Relaxed structures: Im-3m Fe(100) on P4/mmm BaNb4O6(001)

2 cells of Fe(100) on 1 of BaNb4O6(001), with [011] along [100]; the film is strained by +3.5% and +3.5% in the plane and −3.9% along its normal. The learned potential PET-MAD placed the film on the substrate, for up to three pairs of terminations. DFT then relaxed up to 6 Å on each side of the interface, with the rest of the substrate held and the rest of the film rigid, and the same atoms of each slab alone.

The interface (2 Ba, 18 Fe, 8 Nb and 12 O atoms), relaxed in r2SCAN+rVV10:
40
Lattice="4.1809 0 0 0 4.1809 0 0 0 40.32" pbc="T T F"
O 2.086 2.09 6.545
Ba 0.002 0.001 6.652
O 4.18 2.092 8.491
O 2.088 4.18 8.491
Nb 2.091 2.091 8.585
Nb 2.092 0.003 10.624
Nb 4.179 2.088 10.623
O 4.18 4.178 10.598
Nb 2.09 2.09 12.638
O 2.09 0 12.73
O 0 2.09 12.73
Ba 0 0 14.716
O 2.09 2.09 14.716
O 0.001 2.09 16.709
O 2.092 4.18 16.709
Nb 2.092 2.09 16.82
Nb 0.002 2.09 18.807
Nb 2.092 4.18 18.807
O 0.002 4.18 18.872
O 0.003 2.09 20.907
O 2.092 4.18 20.907
Nb 2.094 2.089 21.03
Fe 0.005 2.089 22.869
Fe 2.096 4.179 22.869
Fe 2.096 2.089 24.142
Fe 0.005 4.179 24.178
Fe 0.006 2.089 25.531
Fe 2.097 4.179 25.531
Fe 2.097 2.089 26.889
Fe 0.006 4.179 26.899
Fe 0.006 2.089 28.249
Fe 2.097 4.179 28.249
Fe 2.097 2.089 29.621
Fe 0.006 4.179 29.621
Fe 0.006 2.089 30.993
Fe 2.097 4.179 30.993
Fe 2.097 2.089 32.364
Fe 0.006 4.179 32.364
Fe 0.006 2.089 33.736
Fe 2.097 4.179 33.736

The slab of P4/mmm BaNb4O6(001) alone (2 Ba, 8 Nb and 12 O atoms), relaxed in r2SCAN+rVV10:
22
Lattice="4.1809 0 0 0 4.1809 0 0 0 28" pbc="T T F"
O 2.086 2.09 6.817
Ba 0.002 0.001 6.924
O 4.18 2.092 8.763
O 2.088 4.18 8.763
Nb 2.091 2.091 8.856
Nb 2.092 0.003 10.896
Nb 4.179 2.088 10.895
O 4.18 4.178 10.87
Nb 2.09 2.09 12.91
O 2.09 0 13.002
O 0 2.09 13.002
Ba 0 0 14.988
O 2.09 2.09 14.988
O 2.091 0 16.981
O 0 2.09 16.981
Nb 2.09 2.091 17.054
O 0 0 19.055
Nb 0.001 2.09 19.115
Nb 2.091 4.178 19.115
Nb 2.091 2.09 21.073
O 2.09 0 21.167
O 0 2.09 21.167

The strained slab of Im-3m Fe(100) alone (18 Fe atoms), relaxed in r2SCAN+rVV10:
18
Lattice="4.1809 0 0 0 4.1809 0 0 0 24" pbc="T T F"
Fe 2.098 0 6.596
Fe 0.008 2.09 6.596
Fe 0.008 0 7.868
Fe 2.098 2.09 7.868
Fe 2.098 0 9.263
Fe 0.008 2.09 9.263
Fe 0.008 0 10.632
Fe 2.098 2.09 10.632
Fe 2.098 0 12
Fe 0.008 2.09 12
Fe 0.008 0 13.372
Fe 2.098 2.09 13.372
Fe 2.098 0 14.743
Fe 0.008 2.09 14.743
Fe 0.008 0 16.115
Fe 2.098 2.09 16.115
Fe 2.098 0 17.487
Fe 0.008 2.09 17.487
